Relaxed surfaces of Pd13Fe3 (P4/mmm)

Miller indices refer to the conventional cell with roughly a = 3.9 Å, c = 15.5 Å. A slab's termination, or an adsorbate's site, needn't be the most stable one. Unless it was free, the lattice is the bulk crystal's, which may come from another functional.

A (114) slab (15 Fe and 65 Pd atoms, net moment 73.7 μB), relaxed in r2SCAN:
80
Lattice="5.4853 0 0 0 18.9485 0 0 0 23.3215" pbc="T T F"
Pd 0 7.808 7.133
Pd 1.39 0.764 7.203
Pd 4.096 0.764 7.203
Pd 2.743 3.098 7.199
Pd 1.352 5.481 7.187
Pd 4.134 5.481 7.187
Pd 1.386 10.163 7.158
Pd 4.1 10.163 7.158
Pd 0 12.601 7.201
Pd 2.743 12.598 7.204
Pd 1.374 15.036 7.202
Pd 4.112 15.036 7.202
Pd 0 17.336 7.208
Fe 2.743 7.89 7.332
Fe 0 3.117 7.364
Fe 2.743 17.326 7.361
Fe 2.743 1.537 9.348
Fe 0 6.284 9.337
Pd 0 1.526 9.444
Pd 1.379 3.892 9.434
Pd 4.106 3.892 9.434
Pd 2.743 6.236 9.405
Pd 1.362 8.579 9.384
Pd 4.123 8.579 9.384
Pd 0 11.018 9.443
Pd 2.743 11.016 9.433
Fe 0 15.729 9.36
Pd 2.743 15.761 9.437
Pd 1.366 18.128 9.443
Pd 4.119 18.128 9.443
Pd 1.37 13.443 9.478
Pd 4.116 13.443 9.478
Pd 0 4.647 11.641
Pd 1.369 6.982 11.604
Pd 4.117 6.982 11.604
Fe 2.743 14.144 11.635
Pd 1.373 2.304 11.662
Pd 4.113 2.304 11.662
Fe 2.743 4.698 11.686
Pd 0 9.421 11.661
Pd 2.743 9.421 11.661
Pd 1.369 11.859 11.717
Pd 4.117 11.859 11.717
Pd 0 14.195 11.681
Pd 1.373 16.538 11.66
Pd 4.113 16.538 11.66
Fe 0 18.895 11.661
Pd 2.743 18.895 11.661
Pd 1.37 5.399 13.843
Pd 4.116 5.399 13.843
Pd 1.366 0.714 13.878
Pd 4.119 0.714 13.878
Pd 2.743 3.081 13.885
Pd 0 7.824 13.878
Pd 2.743 7.826 13.888
Pd 1.362 10.263 13.938
Pd 4.123 10.263 13.938
Pd 2.743 12.605 13.917
Pd 1.379 14.95 13.887
Pd 4.106 14.95 13.887
Pd 0 17.315 13.878
Fe 0 3.113 13.962
Fe 0 12.558 13.984
Fe 2.743 17.304 13.974
Fe 2.743 1.516 15.961
Fe 2.743 10.952 15.989
Fe 0 15.725 15.958
Pd 0 1.506 16.113
Pd 1.374 3.806 16.12
Pd 4.112 3.806 16.12
Pd 0 6.241 16.121
Pd 2.743 6.244 16.117
Pd 1.352 13.361 16.134
Pd 4.134 13.361 16.134
Pd 2.743 15.744 16.123
Pd 1.39 18.078 16.118
Pd 4.096 18.078 16.118
Pd 1.386 8.679 16.163
Pd 4.1 8.679 16.163
Pd 0 11.034 16.188

A (001) slab (3 Fe and 13 Pd atoms, net moment 14.5 μB), relaxed in r2SCAN with the first 8 atoms held:
16
Lattice="3.8787 0 0 0 3.8787 0 0 0 27.7149" pbc="T T F"
Pd 1.939 0 10.936
Pd 0 1.939 10.936
Fe 0 0 12.85
Pd 1.939 1.939 12.85
Pd 1.939 0 14.764
Pd 0 1.939 14.764
Fe 0 0 16.723
Pd 1.939 1.939 16.672
Pd 1.939 0 7.155
Pd 0 1.939 7.155
Fe 0 0 8.943
Pd 1.939 1.939 9.021
Pd 1.939 0 18.557
Pd 0 1.939 18.557
Pd 1.939 1.939 20.529
Pd 0 0 20.555

A (113) slab (15 Fe and 65 Pd atoms, net moment 73.8 μB), relaxed in r2SCAN with the first 30 atoms held:
80
Lattice="5.4853 0 0 2.7427 17.504 0 0 0 26.0939" pbc="T T F"
Pd 4.114 14.77 10.818
Pd 6.857 14.77 10.818
Pd 2.743 12.347 11.082
Pd 5.485 12.347 11.082
Pd 4.114 9.924 11.345
Pd 6.857 9.924 11.345
Pd 2.743 7.613 11.668
Fe 5.485 7.658 11.692
Pd 1.371 5.285 11.982
Pd 4.114 5.285 11.982
Fe 2.743 2.95 12.292
Pd 5.485 2.95 12.292
Pd 1.371 0.616 12.603
Pd 4.114 0.616 12.603
Fe 2.743 15.747 12.893
Pd 5.485 15.792 12.916
Pd 4.114 13.481 13.239
Pd 6.857 13.481 13.239
Pd 2.743 11.058 13.502
Pd 5.485 11.058 13.502
Pd 1.371 8.635 13.766
Pd 4.114 8.635 13.766
Pd 5.485 6.324 14.089
Fe 2.743 6.368 14.112
Pd 1.371 3.995 14.402
Pd 4.114 3.995 14.402
Pd 2.743 1.661 14.713
Fe 5.485 1.661 14.713
Pd 4.114 16.831 15.023
Pd 6.857 16.831 15.023
Pd 1.417 7.798 7.233
Pd 4.069 7.798 7.233
Pd 5.485 5.464 7.481
Fe 2.743 5.538 7.64
Pd 1.353 3.167 7.766
Pd 4.132 3.167 7.766
Pd 2.743 0.823 8.077
Fe 5.485 0.832 8.228
Pd 4.112 16.05 8.359
Pd 6.859 16.05 8.359
Pd 2.743 13.634 8.675
Pd 5.485 13.639 8.668
Pd 4.093 11.219 8.914
Pd 6.878 11.219 8.914
Fe 2.743 8.971 9.229
Pd 5.485 8.922 9.253
Pd 1.358 6.577 9.595
Pd 4.128 6.577 9.595
Fe 5.485 4.214 9.8
Pd 2.743 4.22 9.884
Pd 1.378 1.896 10.194
Pd 4.108 1.896 10.194
Fe 5.485 17.012 10.415
Pd 2.743 17.059 10.493
Pd 2.743 14.512 15.328
Fe 5.485 14.468 15.406
Pd 4.123 12.193 15.649
Pd 6.848 12.193 15.649
Pd 2.743 9.776 15.917
Pd 5.485 9.773 15.908
Pd 1.372 7.359 16.169
Pd 4.114 7.359 16.169
Pd 2.743 5.049 16.496
Fe 5.485 5.105 16.573
Pd 1.389 2.643 16.892
Pd 4.096 2.643 16.892
Fe 2.743 0.348 16.995
Pd 5.485 0.376 17.124
Pd 4.134 15.533 17.443
Pd 6.837 15.533 17.443
Fe 2.743 13.141 17.6
Pd 5.485 13.244 17.783
Pd 4.098 10.923 18.065
Pd 6.873 10.923 18.065
Pd 2.743 8.516 18.321
Pd 5.485 8.517 18.324
Pd 1.372 6.132 18.631
Pd 4.113 6.132 18.631
Fe 2.743 3.953 18.703
Pd 5.485 3.849 18.828
